Relaxed point defects in Ca4Nb2O9 (P21/c)

Each is one defect in a periodic cell, named by the atoms that it adds and removes. Nearby atoms may have rearranged, and its site needn't be the most stable one. Unless it was free, the lattice is the bulk crystal's, which may come from another functional.

Mn in place of one Ca atom (Ca31MnNb16O72, charge +2, atomic moments summing to 2.9 μB), loosely relaxed in r2SCAN:
120
Lattice="0 -11.0446 0 9.8197 -5.5223 -0.006 -0.2826 0 14.1376" pbc="T T T"
Mn 9.81 -16.542 0.001
Ca 4.913 -13.799 -0.003
Ca 9.815 -11.039 -0.004
Ca 4.912 -8.275 -0.004
O 3.732 -11.981 0.68
O 3.689 -6.458 0.66
Ca 1.773 -2.529 0.915
O 6.87 -13.243 1.041
Ca 1.863 -8.282 0.973
O 8.634 -15.475 1.104
O 6.772 -7.634 1.101
O 1.425 -10.579 1.217
O 9.463 -7.073 1.177
O 8.465 -9.837 1.337
O 9.624 -12.824 1.395
Ca 6.458 -10.979 1.489
Ca 6.448 -5.375 1.493
O 1.582 -4.776 1.452
O 4.014 -9.338 1.783
O 4.278 -3.889 1.825
Nb 3.22 -5.445 2.222
Nb 8.223 -13.717 2.338
Nb 3.238 -11.035 2.264
Nb 8.162 -8.189 2.285
O 2.239 -7.098 3.037
O 2.203 -1.585 3.012
O 4.913 -11.552 3.223
Ca 0.128 -11.071 3.182
Ca 0.142 -5.481 3.201
O 4.97 -6.045 3.288
O 6.903 -14.961 3.428
O 7.786 -12.132 3.442
O 6.813 -9.39 3.469
O 7.793 -6.614 3.535
O 9.604 -14.357 3.726
O 9.642 -8.727 3.66
Ca 4.67 -8.268 3.763
Ca 4.725 -2.795 3.805
O 2.361 -9.919 3.872
O 2.474 -4.356 3.967
Nb 1.541 -8.213 4.712
Nb 1.578 -2.695 4.736
Nb 6.385 -10.949 4.776
Nb 6.384 -5.489 4.751
O 0.524 -6.633 5.212
O 0.581 -1.098 5.243
Ca 8.271 -8.123 5.547
O 3.205 -7.648 5.52
O 3.231 -2.073 5.513
Ca 8.261 -13.706 5.59
O 6.178 -12.681 5.592
O 4.933 -10.061 5.598
O 4.965 -4.514 5.603
O 6.171 -7.16 5.675
Ca 2.791 -10.932 5.99
O 7.72 -10.367 6.012
Ca 2.854 -5.429 5.969
O 7.717 -4.867 6.025
O 1.022 -9.202 6.317
O 1.041 -3.704 6.316
Ca 9.673 -16.559 7.061
Ca 4.781 -13.792 7.061
Ca 9.676 -11.035 7.065
Ca 4.757 -8.268 7.07
O 8.495 -12.846 7.83
O 8.513 -7.348 7.811
O 1.816 -11.675 8.102
O 1.798 -6.195 8.14
Ca 6.726 -5.629 8.14
Ca 6.688 -11.099 8.191
O 4.575 -12.034 8.521
O 3.36 -9.385 8.465
O 3.359 -3.888 8.494
O 6.305 -14.49 8.628
O 6.326 -8.879 8.608
Ca 1.252 -8.443 8.58
O 4.586 -6.491 8.561
Ca 1.289 -2.832 8.555
O 8.962 -15.45 8.89
O 8.993 -9.925 8.921
Nb 7.956 -13.862 9.404
Nb 3.155 -11.062 9.377
Nb 7.997 -8.329 9.416
Nb 3.124 -5.578 9.365
O 7.049 -12.207 10.172
Ca 4.814 -13.747 10.33
O 7.184 -6.627 10.265
Ca 4.864 -8.277 10.365
O -0.066 -2.201 10.403
O -0.107 -7.836 10.491
O 1.745 -9.959 10.603
O 2.714 -7.187 10.686
O 1.774 -4.435 10.682
O 2.644 -1.612 10.678
O 4.568 -10.506 10.836
Ca 9.407 -11.062 10.93
O 4.621 -4.997 10.914
Ca 9.408 -5.475 10.957
O 7.339 -14.967 11.131
O 7.29 -9.456 11.088
Nb 1.407 -8.356 11.831
Nb 1.308 -2.799 11.822
Nb 6.32 -11.108 11.911
Nb 6.293 -5.508 11.869
O 5.236 -12.647 12.309
O 5.535 -7.215 12.348
Ca 3.099 -11.184 12.633
Ca 3.065 -5.563 12.649
O 7.956 -11.781 12.675
O -0.09 -3.756 12.71
O 1.077 -6.745 12.833
O 8.117 -5.978 12.923
O 0.083 -9.505 12.97
O 2.771 -8.937 13.036
O 0.917 -1.118 12.999
Ca 7.672 -8.268 13.135
O 2.669 -3.321 13.092
Ca 7.792 -14.027 13.235
O 5.86 -10.088 13.474
O 5.807 -4.571 13.457

Mn in place of one Ca atom (Ca31MnNb16O72, charge +4, atomic moments summing to 1 μB), loosely relaxed in r2SCAN:
120
Lattice="0 -11.0446 0 9.8197 -5.5223 -0.006 -0.2826 0 14.1376" pbc="T T T"
Ca 0.015 -5.513 0.008
Ca 4.895 -2.752 0.008
O 3.645 -11.987 0.688
O 3.679 -6.463 0.658
Ca 1.705 -2.473 0.866
O 8.574 -15.461 1.011
O 1.247 -10.682 1.013
Ca 1.857 -8.234 0.956
O 6.833 -13.201 1.067
O 6.705 -7.689 1.158
O 8.465 -9.833 1.328
O 9.416 -7.101 1.29
O 9.585 -12.85 1.372
O 1.599 -4.74 1.435
Ca 6.458 -10.913 1.486
Ca 6.386 -5.408 1.51
O 3.969 -9.39 1.768
O 4.335 -3.925 1.817
Nb 3.215 -5.426 2.216
Nb 8.172 -8.186 2.297
Nb 8.164 -13.619 2.4
Nb 3.33 -11.112 2.361
O 2.216 -7.093 3.013
O 2.13 -1.566 2.977
O 4.938 -11.617 3.233
Ca 0.112 -11.117 3.247
Ca 0.163 -5.451 3.196
O 4.947 -6.038 3.318
O 6.919 -14.958 3.403
O 7.81 -12.079 3.473
O 6.785 -9.435 3.507
O 7.767 -6.618 3.572
O 9.593 -14.373 3.669
O 9.61 -8.755 3.718
Ca 4.693 -8.264 3.737
O 2.31 -9.964 3.791
Ca 4.75 -2.864 3.826
O 2.477 -4.356 3.948
Nb 1.525 -8.205 4.655
Nb 1.573 -2.714 4.748
Nb 6.403 -10.924 4.84
Nb 6.392 -5.508 4.763
O 0.512 -6.648 5.193
O 0.578 -1.12 5.259
O 3.19 -7.698 5.482
O 3.236 -2.066 5.479
Ca 8.3 -13.733 5.625
O 6.222 -12.696 5.584
O 4.907 -10.075 5.605
Ca 8.254 -8.127 5.571
O 4.978 -4.503 5.605
O 6.154 -7.147 5.719
Ca 2.89 -5.453 5.93
Ca 2.767 -10.928 5.97
O 7.715 -4.868 6.033
O 7.712 -10.356 6.085
O 0.979 -9.219 6.25
O 1.081 -3.726 6.324
Ca 4.816 -13.768 7.04
Ca 4.728 -8.267 7.081
Ca -0.125 -5.516 7.068
Ca 9.66 -5.523 7.051
O 8.524 -7.343 7.814
O 8.547 -12.873 7.859
O 1.817 -11.636 8.079
O 1.81 -6.232 8.13
Ca 6.707 -5.663 8.113
Ca 6.713 -11.081 8.233
O 3.371 -3.888 8.418
O 4.584 -12.009 8.506
O 3.345 -9.352 8.495
Ca 1.207 -8.475 8.478
Ca 1.314 -2.788 8.524
O 6.341 -8.851 8.588
O 4.591 -6.491 8.623
O 6.32 -14.514 8.671
O 9.003 -15.449 8.893
O 8.966 -9.95 8.915
Nb 3.094 -5.516 9.318
Nb 7.972 -13.882 9.408
Nb 3.153 -11.05 9.359
Nb 8.021 -8.339 9.403
O 7.071 -12.244 10.196
Ca 4.811 -13.667 10.307
Ca 4.94 -8.288 10.349
O 7.205 -6.614 10.307
O -0.045 -2.221 10.358
O -0.052 -7.844 10.509
O 1.752 -9.987 10.64
O 1.815 -4.509 10.648
O 2.668 -1.644 10.601
O 4.582 -10.526 10.838
O 2.823 -7.21 10.753
Ca 9.408 -11.05 10.929
Ca 9.447 -5.487 10.921
O 4.608 -4.927 10.923
O 7.268 -9.444 11.072
O 7.468 -15.044 11.191
Nb 1.529 -8.266 11.71
Nb 6.212 -5.474 11.775
Nb 1.311 -2.755 11.814
Nb 6.307 -11.089 11.901
O 5.329 -12.697 12.327
O 5.588 -7.191 12.374
Ca 3.089 -11.188 12.615
O 7.967 -11.686 12.678
Ca 3.015 -5.512 12.673
O -0.067 -3.764 12.685
O 0.961 -1.13 12.85
O 1.078 -6.787 12.858
O -0.065 -9.512 13.039
O 2.643 -9.008 13.106
O 8.279 -6.085 13.12
O 2.687 -3.303 13.064
Ca 7.677 -13.873 13.204
Ca 7.644 -8.375 13.174
O 5.923 -4.578 13.447
O 5.82 -10.084 13.463
Mn 9.406 -16.318 14.128
Ca 4.58 -8.285 14.113
